Relaxed structures from a DFT study of P on Se's site at the coherent twin boundary on (111) in ZnSe (F-43m)

They can include metastable forms and reference structures, such as a clean host or a free molecule. Learned potentials proposed many of the starting structures, and made any amorphous part.

A guest at one site (PSe119Zn120, charge -1), relaxed in r2SCAN:
240
Lattice="12.0207 -6.9402 0 0 13.8803 0 0 0 32.7394" pbc="T T T"
Zn 10.013 -3.49 0.007
Zn 3.991 0.013 0.007
Zn 2.007 3.45 0.007
Zn 10.037 3.477 0.007
Zn 8.029 6.954 0.007
Zn 1.984 10.417 0.007
Zn 0 0 0.16
Se 6.013 -3.472 2.445
P 0 0 2.443
Se 8.014 0 2.445
Se 6.008 3.468 2.445
Se 0 6.943 2.445
Se 4.007 6.94 2.445
Se 10.032 -3.472 2.451
Se 3.999 -0.012 2.451
Se 1.989 3.468 2.45
Se 10.011 3.482 2.451
Se 8.022 6.928 2.451
Se 2.01 10.423 2.451
Zn 8.029 -4.635 3.236
Zn 6.001 -1.152 3.246
Zn 10.019 -1.168 3.246
Zn 1.867 -1.078 3.197
Zn 0 2.155 3.198
Zn 3.992 2.305 3.236
Zn 8.023 2.319 3.246
Zn 2.003 5.772 3.246
Zn 6.021 5.788 3.246
Zn 10.154 5.862 3.197
Zn 0 9.271 3.236
Zn 3.998 9.26 3.246
Se 8.021 -4.631 5.706
Se 2.01 -1.16 5.697
Se 6.012 -1.16 5.71
Se 10.019 -1.154 5.711
Se 0 2.32 5.698
Se 4 2.309 5.706
Se 8.011 2.313 5.711
Se 2.002 5.786 5.71
Se 6.009 5.78 5.71
Se 10.011 5.78 5.697
Se 0 9.261 5.706
Se 4.011 9.254 5.711
Zn 10.036 -5.794 6.511
Zn 3.996 -2.307 6.519
Zn 8.017 -2.319 6.517
Zn 1.985 1.146 6.511
Zn 6.005 1.156 6.517
Zn 10.02 1.162 6.517
Zn 0 4.614 6.519
Zn 4.004 4.621 6.517
Zn 8.025 4.633 6.519
Zn 2.001 8.102 6.517
Zn 6.017 8.096 6.517
Zn 0 11.588 6.512
Se 10.018 -5.784 8.99
Se 4.009 -2.314 8.994
Se 8.015 -2.314 8.991
Se 2.003 1.156 8.991
Se 6.01 1.156 8.991
Se 10.018 1.158 8.991
Se 0.001 4.628 8.994
Se 4.007 4.626 8.991
Se 8.013 4.626 8.994
Se 2.004 8.098 8.991
Se 6.012 8.096 8.991
Se 0.001 11.567 8.991
Zn 8.017 -4.629 9.801
Zn 2.003 -1.156 9.8
Zn 6.011 -1.157 9.802
Zn 10.018 -1.156 9.802
Zn 0 2.312 9.8
Zn 4.004 2.311 9.801
Zn 8.013 2.314 9.802
Zn 2.003 5.784 9.802
Zn 6.011 5.783 9.802
Zn 10.019 5.784 9.8
Zn 0 9.257 9.801
Zn 4.008 9.254 9.802
Se 8.014 -4.627 12.265
Se 2.004 -1.157 12.265
Se 6.011 -1.156 12.265
Se 10.018 -1.156 12.265
Se 0.001 2.314 12.265
Se 4.008 2.314 12.265
Se 8.015 2.313 12.265
Se 2.005 5.784 12.265
Se 6.011 5.784 12.265
Se 10.018 5.784 12.265
Se 0.001 9.253 12.265
Se 4.007 9.253 12.265
Zn 6.011 -3.47 13.077
Zn 10.018 -3.47 13.077
Zn 0.001 0 13.078
Zn 4.007 0 13.078
Zn 8.014 0 13.079
Zn 2.004 3.47 13.078
Zn 6.011 3.47 13.078
Zn 10.018 3.471 13.077
Zn 0.001 6.94 13.078
Zn 4.008 6.94 13.079
Zn 8.015 6.94 13.078
Zn 2.004 10.411 13.077
Se 6.011 -3.47 15.538
Se 10.018 -3.47 15.538
Se 0.001 0 15.538
Se 4.008 0 15.538
Se 8.015 0 15.539
Se 2.004 3.471 15.538
Se 6.011 3.471 15.538
Se 10.018 3.47 15.538
Se 0.001 6.94 15.538
Se 4.008 6.941 15.539
Se 8.014 6.941 15.538
Se 2.004 10.411 15.538
Zn 10.018 -5.783 16.355
Zn 4.007 -2.313 16.355
Zn 8.014 -2.313 16.355
Zn 2.004 1.157 16.355
Zn 6.011 1.157 16.355
Zn 10.018 1.157 16.355
Zn 0.001 4.627 16.355
Zn 4.008 4.627 16.355
Zn 8.015 4.627 16.355
Zn 2.004 8.097 16.355
Zn 6.011 8.097 16.355
Zn 0.001 11.567 16.355
Se 10.018 -5.783 18.811
Se 4.008 -2.313 18.811
Se 8.014 -2.313 18.811
Se 2.004 1.157 18.811
Se 6.011 1.157 18.811
Se 10.018 1.157 18.811
Se 0.001 4.627 18.811
Se 4.008 4.627 18.811
Se 8.014 4.627 18.811
Se 2.004 8.097 18.811
Se 6.011 8.098 18.811
Se 0.001 11.567 18.811
Zn 8.014 -4.626 19.632
Zn 2.004 -1.156 19.632
Zn 6.011 -1.156 19.632
Zn 10.018 -1.156 19.632
Zn 0.001 2.314 19.632
Zn 4.008 2.314 19.632
Zn 8.014 2.314 19.632
Zn 2.004 5.784 19.632
Zn 6.011 5.784 19.632
Zn 10.018 5.784 19.632
Zn 0.001 9.254 19.632
Zn 4.008 9.254 19.632
Se 8.014 -4.626 22.084
Se 2.004 -1.156 22.083
Se 6.011 -1.156 22.084
Se 10.017 -1.156 22.084
Se 0 2.314 22.083
Se 4.008 2.314 22.084
Se 8.014 2.314 22.084
Se 2.004 5.784 22.084
Se 6.011 5.784 22.084
Se 10.018 5.784 22.083
Se 0 9.254 22.084
Se 4.007 9.254 22.084
Zn 6.01 -3.469 22.914
Zn 10.018 -3.469 22.914
Zn 0 0.001 22.914
Zn 4.007 0.001 22.914
Zn 8.014 0.001 22.915
Zn 2.004 3.471 22.914
Zn 6.011 3.471 22.914
Zn 10.018 3.471 22.914
Zn 0 6.94 22.914
Zn 4.007 6.941 22.915
Zn 8.014 6.941 22.914
Zn 2.004 10.411 22.914
Se 6.009 -3.469 25.367
Se 10.017 -3.47 25.367
Se 0 0.001 25.367
Se 4.007 0.001 25.367
Se 8.014 0.001 25.369
Se 2.004 3.47 25.367
Se 6.012 3.471 25.367
Se 10.018 3.471 25.367
Se 0 6.939 25.367
Se 4.007 6.941 25.369
Se 8.014 6.941 25.367
Se 2.003 10.411 25.367
Zn 8.013 -4.626 26.197
Zn 2.004 -1.156 26.199
Zn 6.01 -1.156 26.199
Zn 10.018 -1.157 26.199
Zn 0 2.314 26.199
Zn 4.008 2.315 26.197
Zn 8.015 2.315 26.199
Zn 2.004 5.783 26.199
Zn 6.012 5.785 26.199
Zn 10.018 5.784 26.199
Zn 0 9.253 26.197
Zn 4.006 9.255 26.199
Se 8.013 -4.626 28.639
Se 2.002 -1.156 28.64
Se 6.009 -1.156 28.643
Se 10.018 -1.158 28.643
Se 0 2.312 28.64
Se 4.008 2.314 28.639
Se 8.015 2.315 28.643
Se 2.003 5.782 28.643
Se 6.012 5.784 28.643
Se 10.019 5.785 28.64
Se 0 9.253 28.639
Se 4.006 9.255 28.643
Zn 10.017 -5.783 29.481
Zn 4.002 -2.31 29.476
Zn 8.012 -2.314 29.471
Zn 2.004 1.157 29.481
Zn 6.01 1.159 29.471
Zn 10.019 1.156 29.471
Zn 0 4.622 29.476
Zn 4.009 4.626 29.471
Zn 8.019 4.63 29.476
Zn 2.002 8.096 29.472
Zn 6.011 8.099 29.471
Zn 0 11.567 29.481
Se 10.03 -5.791 31.911
Se 4 -2.309 31.918
Se 8.013 -2.314 31.915
Se 1.99 1.149 31.91
Se 6.009 1.158 31.914
Se 10.018 1.157 31.914
Se 0 4.619 31.918
Se 4.007 4.626 31.914
Se 8.021 4.631 31.918
Se 2.002 8.097 31.915
Se 6.011 8.098 31.914
Se 0 11.582 31.911
Zn 6.003 -3.466 32.734
Zn 8.014 0 32.734
Zn 6.018 3.474 32.734
Zn 0 6.932 32.734
Zn 4.007 6.94 32.734

A guest at one site (PSe119Zn120, charge -1), relaxed in r2SCAN:
240
Lattice="12.0207 -6.9402 0 0 13.8803 0 0 0 32.7394" pbc="T T T"
Se 6.01 -3.47 2.443
Se 10.017 -3.47 2.443
Se 0 0 2.443
Se 4.007 0 2.443
Se 8.014 0 2.443
Se 2.004 3.47 2.443
Se 6.011 3.47 2.443
Se 10.018 3.47 2.443
Se 0 6.94 2.443
Se 4.007 6.94 2.443
Se 8.014 6.94 2.443
Se 2.004 10.41 2.443
Zn 8.014 -4.627 3.268
Zn 2.004 -1.157 3.268
Zn 6.011 -1.157 3.268
Zn 10.017 -1.157 3.268
Zn 0 2.313 3.268
Zn 4.007 2.313 3.268
Zn 8.014 2.313 3.268
Zn 2.004 5.783 3.268
Zn 6.01 5.783 3.268
Zn 10.018 5.783 3.268
Zn 0 9.253 3.268
Zn 4.007 9.253 3.268
Se 8.014 -4.627 5.715
Se 2.004 -1.157 5.715
Se 6.011 -1.157 5.716
Se 10.017 -1.156 5.715
Se 0 2.313 5.715
Se 4.007 2.313 5.715
Se 8.014 2.313 5.715
Se 2.004 5.784 5.716
Se 6.01 5.783 5.715
Se 10.017 5.783 5.715
Se 0 9.253 5.715
Se 4.007 9.253 5.715
Zn 4.008 -2.314 6.548
Zn 0 4.627 6.549
Zn 8.014 4.626 6.549
Zn 10.017 -5.784 6.551
Zn 8.014 -2.314 6.551
Zn 2.004 1.157 6.551
Zn 6.01 1.157 6.551
Zn 10.018 1.157 6.551
Zn 4.007 4.626 6.551
Zn 2.003 8.097 6.551
Zn 6.011 8.097 6.551
Zn 0 11.567 6.551
Se 10.019 -5.784 8.998
Se 4.008 -2.314 8.997
Se 8.015 -2.314 9.001
Se 2.002 1.156 8.998
Se 6.009 1.156 9.001
Se 10.018 1.158 9.001
Se 0 4.628 8.997
Se 4.006 4.626 9.001
Se 8.013 4.626 8.997
Se 2.003 8.099 9.001
Se 6.012 8.096 9
Se 0 11.569 8.998
Zn 8.018 -4.629 9.835
Zn 2.004 -1.157 9.841
Zn 6.01 -1.159 9.831
Zn 10.02 -1.156 9.831
Zn 0 2.314 9.841
Zn 4.002 2.311 9.836
Zn 8.013 2.314 9.831
Zn 2.002 5.784 9.831
Zn 6.011 5.782 9.831
Zn 10.017 5.783 9.84
Zn 0 9.259 9.836
Zn 4.009 9.255 9.831
Se 8.021 -4.63 12.276
Se 6.01 -1.157 12.273
Se 10.018 -1.157 12.274
Se 1.991 -1.148 12.27
Se 0.001 2.298 12.27
Se 4 2.31 12.277
Se 8.014 2.315 12.273
Se 2.002 5.783 12.273
Se 6.012 5.783 12.273
Se 10.03 5.791 12.269
Se 0.001 9.262 12.276
Se 4.007 9.255 12.273
Zn 6.018 -3.474 13.093
Zn 10.037 -3.477 13.105
Zn 3.992 -0.013 13.105
Zn 8.014 0 13.093
Zn 1.984 3.463 13.105
Zn 6.003 3.466 13.093
Zn 10.014 3.49 13.105
Zn 0 6.949 13.093
Zn 4.007 6.94 13.093
Zn 8.029 6.928 13.105
Zn 2.008 10.431 13.105
Zn 0 0 13.257
Se 6.008 -3.468 15.543
Se 10.011 -3.482 15.548
P 0.001 0 15.541
Se 3.999 0.012 15.549
Se 8.014 0 15.543
Se 2.01 3.458 15.549
Se 6.013 3.472 15.543
Se 10.032 3.472 15.549
Se 0 6.938 15.543
Se 4.007 6.941 15.543
Se 8.023 6.952 15.549
Se 1.989 10.412 15.549
Zn 10.155 -5.862 16.295
Zn 3.992 -2.304 16.334
Zn 8.023 -2.319 16.345
Zn 1.867 1.078 16.295
Zn 6.001 1.152 16.345
Zn 10.019 1.168 16.345
Zn 0 4.61 16.334
Zn 3.998 4.621 16.345
Zn 8.029 4.636 16.334
Zn 2.003 8.109 16.344
Zn 6.021 8.093 16.344
Zn 0 11.725 16.296
Se 10.011 -5.78 18.796
Se 4 -2.309 18.804
Se 8.011 -2.313 18.809
Se 2.009 1.161 18.796
Se 6.012 1.16 18.809
Se 10.019 1.154 18.809
Se 0 4.619 18.804
Se 4.01 4.627 18.809
Se 8.021 4.631 18.804
Se 2.002 8.094 18.809
Se 6.009 8.1 18.809
Se 0 11.56 18.796
Zn 8.025 -4.633 19.611
Zn 6.004 -1.156 19.61
Zn 10.02 -1.161 19.61
Zn 1.985 -1.145 19.604
Zn -0.001 2.292 19.604
Zn 3.996 2.307 19.611
Zn 8.017 2.319 19.61
Zn 2.001 5.778 19.61
Zn 6.016 5.784 19.61
Zn 10.036 5.794 19.604
Zn 0 9.266 19.612
Zn 4.004 9.259 19.61
Se 8.012 -4.625 22.08
Se 2.003 -1.156 22.077
Se 6.009 -1.156 22.077
Se 10.017 -1.158 22.077
Se 0 2.313 22.077
Se 4.009 2.315 22.08
Se 8.016 2.315 22.078
Se 2.003 5.782 22.077
Se 6.012 5.785 22.077
Se 10.018 5.784 22.077
Se 0 9.251 22.08
Se 4.006 9.255 22.077
Zn 6.009 -3.469 22.893
Zn 10.019 -3.473 22.892
Zn 0 0 22.892
Zn 4.003 0.001 22.892
Zn 8.014 0 22.89
Zn 2.002 3.467 22.892
Zn 6.012 3.471 22.893
Zn 10.019 3.473 22.892
Zn 0 6.939 22.893
Zn 4.007 6.94 22.89
Zn 8.017 6.941 22.892
Zn 2.001 10.413 22.892
Se 6.01 -3.47 25.363
Se 10.017 -3.47 25.363
Se 0 0 25.363
Se 4.007 0 25.363
Se 8.014 0 25.361
Se 2.004 3.47 25.363
Se 6.011 3.471 25.363
Se 10.017 3.47 25.363
Se 0 6.939 25.363
Se 4.007 6.94 25.361
Se 8.014 6.94 25.363
Se 2.003 10.41 25.363
Zn 8.014 -4.627 26.177
Zn 2.003 -1.157 26.177
Zn 6.01 -1.156 26.177
Zn 10.017 -1.157 26.177
Zn 0 2.313 26.177
Zn 4.007 2.314 26.177
Zn 8.014 2.313 26.177
Zn 2.004 5.783 26.177
Zn 6.011 5.784 26.177
Zn 10.018 5.784 26.177
Zn 0 9.253 26.177
Zn 4.006 9.253 26.177
Se 8.014 -4.627 28.636
Se 2.004 -1.157 28.637
Se 6.011 -1.157 28.637
Se 10.017 -1.157 28.637
Se 0 2.313 28.637
Se 4.007 2.313 28.636
Se 8.014 2.313 28.637
Se 2.004 5.783 28.637
Se 6.01 5.783 28.637
Se 10.017 5.783 28.637
Se 0 9.253 28.636
Se 4.007 9.253 28.637
Zn 10.017 -5.784 29.453
Zn 4.007 -2.314 29.453
Zn 8.014 -2.314 29.453
Zn 2.004 1.157 29.453
Zn 6.01 1.157 29.453
Zn 10.018 1.157 29.453
Zn 0 4.627 29.453
Zn 4.007 4.626 29.453
Zn 8.014 4.627 29.453
Zn 2.004 8.097 29.453
Zn 6.011 8.097 29.453
Zn 0 11.567 29.453
Se 10.017 -5.784 31.91
Se 4.007 -2.314 31.909
Se 8.014 -2.314 31.91
Se 2.004 1.156 31.91
Se 6.011 1.156 31.91
Se 10.018 1.156 31.91
Se 0 4.626 31.909
Se 4.007 4.626 31.91
Se 8.014 4.626 31.909
Se 2.004 8.097 31.91
Se 6.011 8.097 31.91
Se 0 11.567 31.91
Zn 6.01 -3.47 32.731
Zn 10.017 -3.47 32.731
Zn 0 0 32.731
Zn 4.007 0 32.731
Zn 8.014 0 32.73
Zn 2.004 3.47 32.731
Zn 6.011 3.47 32.731
Zn 10.017 3.47 32.731
Zn 0 6.94 32.731
Zn 4.007 6.94 32.73
Zn 8.014 6.94 32.731
Zn 2.004 10.41 32.731
